Relaxed point defects in Tl2Cd13Te16 (P-4m2)

Each is one defect in a periodic cell, named by the atoms that it adds and removes. Nearby atoms may have rearranged, and its site needn't be the most stable one. Unless it was free, the lattice is the bulk crystal's, which may come from another functional.

One interstitial Ag atom (AgCd26Te32Tl4), relaxed in r2SCAN+rVV10 with the lattice free:
63
Lattice="-9.1831 -9.183 -0.0006 -9.1828 9.1826 -0.0003 27.5485 0.0004 -13.0364" pbc="T T T"
Tl 13.634 0.004 -12.683
Tl 23.202 0.005 -12.685
Te 7.508 0.003 -11.529
Te 10.96 0.004 -11.529
Te 11.533 -4.559 -11.398
Te 16.116 -4.617 -11.397
Te 16.272 0.003 -11.423
Te 20.568 0.004 -11.418
Te 11.533 4.566 -11.398
Te 16.116 4.623 -11.397
Cd 11.508 -6.904 -9.778
Cd 16.142 -2.269 -9.78
Cd 7.005 -2.161 -9.816
Cd 11.461 -2.16 -9.816
Cd 7.006 2.167 -9.816
Cd 11.461 2.167 -9.815
Cd 16.143 2.276 -9.781
Cd 11.507 6.911 -9.779
Te 4.675 -2.279 -8.218
Te 13.791 -2.278 -8.218
Te 4.677 2.285 -8.218
Te 13.792 2.285 -8.218
Te 9.233 -6.868 -8.122
Te 9.233 -2.321 -8.09
Te 9.234 2.328 -8.089
Te 9.233 6.874 -8.122
Cd 4.643 -4.589 -6.591
Cd 4.643 4.595 -6.591
Cd 4.648 -9.18 -6.544
Cd 0.051 0.003 -6.505
Cd 4.635 0.003 -6.543
Cd 9.233 0.003 -6.505
Cd 0.05 -4.576 -6.446
Cd 0.05 4.582 -6.447
Te -2.288 -4.556 -4.882
Te 2.389 -4.555 -4.883
Te -6.823 0.003 -4.885
Te -2.256 0.003 -4.89
Te 2.357 0.003 -4.889
Te 6.924 0.003 -4.884
Te -2.287 4.562 -4.883
Te 2.389 4.562 -4.884
Cd -2.28 -6.865 -3.273
Cd -6.803 -2.313 -3.274
Cd -6.803 2.318 -3.275
Cd -2.28 6.871 -3.273
Cd -2.162 -2.285 -3.215
Cd 2.262 -2.285 -3.216
Cd -2.161 2.291 -3.216
Cd 2.262 2.292 -3.217
Te -9.133 -2.252 -1.682
Te -9.132 2.258 -1.682
Te -4.567 -6.918 -1.613
Te -4.517 -2.257 -1.612
Te -4.516 2.265 -1.613
Te -4.566 6.925 -1.612
Te 0.05 -1.958 -1.523
Te 0.051 1.965 -1.524
Tl -9.133 -4.706 -0.18
Tl -9.133 4.712 -0.18
Ag -9.124 0.002 -0.106
Cd -4.541 -4.588 -0.043
Cd -4.541 4.595 -0.042
